Relaxed structures from a DFT study of these cases:
- Zr (P63/mmc)
- pseudomorphic Zr on Ti(0001)

They can include metastable forms and reference structures, such as a clean host or a free molecule. Learned potentials proposed many of the starting structures, and made any amorphous part.

Whole layers (Ti8Zr, net moment 0.4 μB), relaxed in r2SCAN+rVV10 with the first 2 atoms held:
9
Lattice="2.928 0 0 1.464 2.5357 0 0 0 38.2" pbc="T T F"
Ti 0 0 2
Ti 2.928 1.691 4.313
Ti 0 0 6.683
Ti 2.928 1.69 8.986
Ti 1.464 2.535 11.305
Ti 2.928 1.69 13.611
Ti 1.464 2.535 15.946
Ti 2.928 1.69 18.237
Zr 1.464 2.535 20.794

Whole layers (Ti8Zr, net moment 2.2 μB), relaxed in r2SCAN+rVV10 with the first 2 atoms held:
9
Lattice="2.928 0 0 1.464 2.5357 0 0 0 38.2" pbc="T T F"
Ti 0 0 2
Ti 2.928 1.691 4.313
Ti 1.464 2.535 6.682
Ti 2.928 1.689 8.985
Ti 1.464 2.534 11.306
Ti 2.928 1.688 13.606
Ti 1.464 2.533 15.954
Ti 2.928 1.687 18.247
Zr 1.464 0.841 20.825

Whole layers (Ti8Zr, net moment 0.7 μB), relaxed in PBEsol with the first 2 atoms held:
9
Lattice="2.9011 0 0 1.4506 2.5124 0 0 0 37.8489" pbc="T T F"
Ti 0 0 1.982
Ti 2.901 1.675 4.273
Ti 0.001 0.001 6.596
Ti 2.904 1.676 8.887
Ti 0.002 0.001 11.185
Ti 2.906 1.678 13.471
Ti 4.349 2.512 15.788
Ti 2.979 1.712 18.069
Zr 4.225 2.461 20.542

Whole layers (Ti8Zr, net moment 0.7 μB), relaxed in PBEsol with the first 2 atoms held:
9
Lattice="2.9011 0 0 1.4506 2.5124 0 0 0 37.8489" pbc="T T F"
Ti 0 0 1.982
Ti 2.901 1.675 4.273
Ti 0.001 0.001 6.596
Ti 2.902 1.677 8.889
Ti 2.9 0.001 11.183
Ti 2.896 1.675 13.475
Ti 0.023 0.017 15.788
Ti 2.874 1.664 18.062
Zr 0.73 0.424 20.568

Whole layers (Ti8Zr, net moment 0.6 μB), relaxed in rev-vdW-DF2 with the first 2 atoms held:
9
Lattice="2.9159 0 0 1.458 2.5253 0 0 0 38.0422" pbc="T T F"
Ti 0 0 1.992
Ti 2.916 1.683 4.295
Ti 1.457 2.523 6.631
Ti 2.913 1.679 8.937
Ti 4.37 2.522 11.243
Ti 2.911 1.683 13.548
Ti 1.452 2.491 15.875
Ti 2.91 1.702 18.159
Zr 1.451 1.663 20.685

Whole layers (Ti8Zr, net moment 1.1 μB), relaxed in RPBE with the first 2 atoms held:
9
Lattice="2.9669 0 0 1.4835 2.5694 0 0 0 38.7077" pbc="T T F"
Ti 0 0 2.027
Ti 2.967 1.713 4.37
Ti 2.967 0 6.752
Ti 2.967 1.714 9.093
Ti 2.966 0.001 11.446
Ti 2.966 1.714 13.786
Ti 2.966 0.001 16.151
Ti 2.967 1.713 18.497
Zr 0.002 0.002 20.98

Whole layers (Ti8Zr, net moment 1.5 μB), relaxed in r2SCAN+rVV10 with the first 2 atoms held:
9
Lattice="2.928 0 0 1.464 2.5357 0 0 0 38.2" pbc="T T F"
Ti 0 0 2
Ti 2.928 1.691 4.313
Ti 4.389 2.535 6.681
Ti 2.924 1.689 8.986
Ti 4.385 2.533 11.304
Ti 2.918 1.687 13.609
Ti 0.004 0.004 15.95
Ti 2.893 1.672 18.229
Zr 0.651 0.377 20.803

Whole layers (Ti8Zr, net moment 1.5 μB), relaxed in r2SCAN+rVV10 with the first 2 atoms held:
9
Lattice="2.928 0 0 1.464 2.5357 0 0 0 38.2" pbc="T T F"
Ti 0 0 2
Ti 2.928 1.691 4.313
Ti 0 0 6.681
Ti 2.929 1.691 8.984
Ti 2.929 0.003 11.302
Ti 2.929 1.696 13.606
Ti 1.465 2.526 15.946
Ti 2.93 1.723 18.226
Zr 1.466 1.768 20.802

Whole layers (Ti8Zr2, net moment 0.3 μB), relaxed in r2SCAN+rVV10 with the first 2 atoms held:
10
Lattice="2.928 0 0 1.464 2.5357 0 0 0 38.2" pbc="T T F"
Ti 0 0 2
Ti 2.928 1.691 4.313
Ti 2.928 0.001 6.68
Ti 2.928 1.693 8.984
Ti 2.928 0.004 11.301
Ti 2.928 1.697 13.605
Ti 2.928 0.009 15.947
Ti 2.928 1.701 18.207
Zr 2.928 0.02 20.846
Zr 1.464 0.878 23.692

Whole layers (Ti8Zr2, net moment 2.2 μB), relaxed in r2SCAN+rVV10 with the first 2 atoms held:
10
Lattice="2.928 0 0 1.464 2.5357 0 0 0 38.2" pbc="T T F"
Ti 0 0 2
Ti 2.928 1.691 4.313
Ti 1.464 2.535 6.68
Ti 2.928 1.69 8.985
Ti 1.464 2.535 11.301
Ti 2.928 1.689 13.605
Ti 1.464 2.535 15.945
Ti 2.928 1.689 18.213
Zr 1.464 2.534 20.846
Zr 2.928 1.686 23.677

Whole layers (Ti8Zr2, net moment 1.8 μB), relaxed in r2SCAN+rVV10 with the first 2 atoms held:
10
Lattice="2.928 0 0 1.464 2.5357 0 0 0 38.2" pbc="T T F"
Ti 0 0 2
Ti 2.928 1.691 4.313
Ti 4.389 2.533 6.68
Ti 2.922 1.687 8.986
Ti 4.384 2.531 11.302
Ti 2.918 1.686 13.606
Ti 4.38 2.52 15.952
Ti 2.916 1.703 18.209
Zr 1.449 2.035 20.852
Zr 2.914 1.961 23.664

Whole layers (Ti8Zr2, net moment 0.7 μB), relaxed in PBEsol with the first 2 atoms held:
10
Lattice="2.9011 0 0 1.4506 2.5124 0 0 0 37.8489" pbc="T T F"
Ti 0 0 1.982
Ti 2.901 1.675 4.273
Ti 0 0 6.594
Ti 2.901 1.675 8.89
Ti 2.901 0.002 11.181
Ti 2.901 1.677 13.474
Ti 1.451 2.491 15.792
Ti 2.901 1.688 18.038
Zr 1.451 1.865 20.654
Zr 2.902 1.818 23.388

Whole layers (Ti8Zr2, net moment 0.6 μB), relaxed in rev-vdW-DF2 with the first 2 atoms held:
10
Lattice="2.9159 0 0 1.458 2.5253 0 0 0 38.0422" pbc="T T F"
Ti 0 0 1.992
Ti 2.916 1.683 4.295
Ti 2.915 0 6.63
Ti 2.914 1.684 8.938
Ti 2.913 0.002 11.241
Ti 2.912 1.686 13.547
Ti 1.454 2.506 15.877
Ti 2.911 1.698 18.136
Zr 1.453 1.888 20.771
Zr 2.912 1.838 23.528

Whole layers (Ti8Zr2, net moment 1.4 μB), relaxed in RPBE with the first 2 atoms held:
10
Lattice="2.9669 0 0 1.4835 2.5694 0 0 0 38.7077" pbc="T T F"
Ti 0 0 2.027
Ti 2.967 1.713 4.37
Ti 1.483 2.569 6.75
Ti 2.966 1.712 9.095
Ti 4.449 2.569 11.444
Ti 2.965 1.713 13.785
Ti 1.481 2.557 16.164
Ti 2.964 1.73 18.457
Zr 1.476 2.072 21.13
Zr 2.959 2.005 23.943

Whole layers (Ti8Zr3, net moment 1.9 μB), relaxed in r2SCAN+rVV10 with the first 2 atoms held:
11
Lattice="2.928 0 0 1.464 2.5357 0 0 0 38.2" pbc="T T F"
Ti 0 0 2
Ti 2.928 1.691 4.313
Ti 0 0 6.679
Ti 2.928 1.691 8.985
Ti 0 0.001 11.301
Ti 2.928 1.691 13.605
Ti 2.928 0.007 15.948
Ti 2.928 1.664 18.209
Zr 2.928 0.206 20.831
Zr 2.928 1.54 23.7
Zr 2.928 0.069 26.529

Whole layers (Ti8Zr3, net moment 2.3 μB), relaxed in r2SCAN+rVV10 with the first 2 atoms held:
11
Lattice="2.928 0 0 1.464 2.5357 0 0 0 38.2" pbc="T T F"
Ti 0 0 2
Ti 2.928 1.691 4.313
Ti 1.464 2.535 6.678
Ti 2.928 1.689 8.984
Ti 1.464 2.534 11.301
Ti 2.928 1.688 13.606
Ti 1.464 2.533 15.946
Ti 2.928 1.687 18.214
Zr 1.464 2.535 20.828
Zr 2.928 1.686 23.727
Zr 1.464 0.841 26.578

Whole layers (Ti8Zr3, net moment 0.7 μB), relaxed in PBEsol with the first 2 atoms held:
11
Lattice="2.9011 0 0 1.4506 2.5124 0 0 0 37.8489" pbc="T T F"
Ti 0 0 1.982
Ti 2.901 1.675 4.273
Ti 2.9 0 6.594
Ti 2.898 1.675 8.889
Ti 4.348 2.512 11.181
Ti 2.896 1.676 13.473
Ti 4.346 2.506 15.791
Ti 2.895 1.697 18.037
Zr 1.444 2.075 20.665
Zr 2.894 1.997 23.484
Zr 1.444 2.053 26.219

Whole layers (Ti8Zr3, net moment 0.6 μB), relaxed in rev-vdW-DF2 with the first 2 atoms held:
11
Lattice="2.9159 0 0 1.458 2.5253 0 0 0 38.0422" pbc="T T F"
Ti 0 0 1.992
Ti 2.916 1.683 4.295
Ti 2.915 0.001 6.63
Ti 2.915 1.685 8.938
Ti 2.915 0.002 11.241
Ti 2.914 1.688 13.546
Ti 4.372 2.525 15.876
Ti 2.915 1.711 18.135
Zr 1.46 2.122 20.779
Zr 2.918 2.035 23.621
Zr 1.46 2.096 26.38

Whole layers (Ti8Zr3, net moment 1.4 μB), relaxed in RPBE with the first 2 atoms held:
11
Lattice="2.9669 0 0 1.4835 2.5694 0 0 0 38.7077" pbc="T T F"
Ti 0 0 2.027
Ti 2.967 1.713 4.37
Ti 1.484 2.569 6.75
Ti 2.968 1.712 9.094
Ti 1.485 2.568 11.445
Ti 2.968 1.713 13.785
Ti 1.485 2.569 16.164
Ti 2.969 1.734 18.46
Zr 1.487 2.349 21.129
Zr 2.97 2.216 24.015
Zr 1.487 2.332 26.827

Whole layers (Ti8Zr3, net moment 1.8 μB), relaxed in r2SCAN+rVV10 with the first 2 atoms held:
11
Lattice="2.928 0 0 1.464 2.5357 0 0 0 38.2" pbc="T T F"
Ti 0 0 2
Ti 2.928 1.691 4.313
Ti 1.464 2.535 6.68
Ti 2.929 1.689 8.986
Ti 1.465 2.533 11.303
Ti 2.929 1.688 13.606
Ti 1.465 2.533 15.952
Ti 2.93 1.712 18.213
Zr 1.46 2.303 20.85
Zr 2.928 2.185 23.71
Zr 1.464 2.314 26.527

Whole layers (Ti8Zr), relaxed in r2SCAN+rVV10 with the first 2 atoms held:
9
Lattice="2.928 0 0 1.464 2.5357 0 0 0 38.2" pbc="T T F"
Ti 0 0 2
Ti 2.928 1.691 4.313
Ti 2.928 0.001 6.681
Ti 2.928 1.692 8.984
Ti 2.928 0.004 11.294
Ti 2.928 1.695 13.622
Ti 2.928 0.005 15.895
Zr 2.928 1.696 18.526
Ti 2.928 0.005 20.985

Whole layers (Ti8Zr, net moment 0.1 μB), relaxed in r2SCAN+rVV10 with the first 2 atoms held:
9
Lattice="2.928 0 0 1.464 2.5357 0 0 0 38.2" pbc="T T F"
Ti 0 0 2
Ti 2.928 1.691 4.313
Ti 1.464 2.535 6.683
Ti 2.928 1.689 8.988
Ti 1.464 2.534 11.297
Ti 2.928 1.689 13.63
Ti 1.464 2.534 15.899
Zr 2.928 1.688 18.523
Ti 1.464 0.842 20.996

Whole layers (Ti8Zr, net moment 0.2 μB), relaxed in PBEsol with the first 2 atoms held:
9
Lattice="2.9011 0 0 1.4506 2.5124 0 0 0 37.8489" pbc="T T F"
Ti 0 0 1.982
Ti 2.901 1.675 4.273
Ti 0 0 6.597
Ti 2.901 1.676 8.888
Ti 2.901 0.001 11.18
Ti 2.901 1.676 13.485
Ti 2.901 0.001 15.75
Zr 2.901 1.677 18.352
Ti 2.901 0.002 20.797

Whole layers (Ti8Zr, net moment 0.2 μB), relaxed in rev-vdW-DF2 with the first 2 atoms held:
9
Lattice="2.9159 0 0 1.458 2.5253 0 0 0 38.0422" pbc="T T F"
Ti 0 0 1.992
Ti 2.916 1.683 4.295
Ti 2.916 0.001 6.632
Ti 2.916 1.685 8.935
Ti 2.916 0.002 11.24
Ti 2.916 1.686 13.556
Ti 2.916 0.003 15.834
Zr 2.916 1.688 18.452
Ti 2.916 0.004 20.919

Whole layers (Ti8Zr), relaxed in RPBE with the first 2 atoms held:
9
Lattice="2.9669 0 0 1.4835 2.5694 0 0 0 38.7077" pbc="T T F"
Ti 0 0 2.027
Ti 2.967 1.713 4.37
Ti 2.967 0.001 6.752
Ti 2.967 1.714 9.095
Ti 2.967 0.002 11.441
Ti 2.967 1.715 13.802
Ti 2.967 0.003 16.116
Zr 2.967 1.716 18.775
Ti 2.967 0.004 21.252
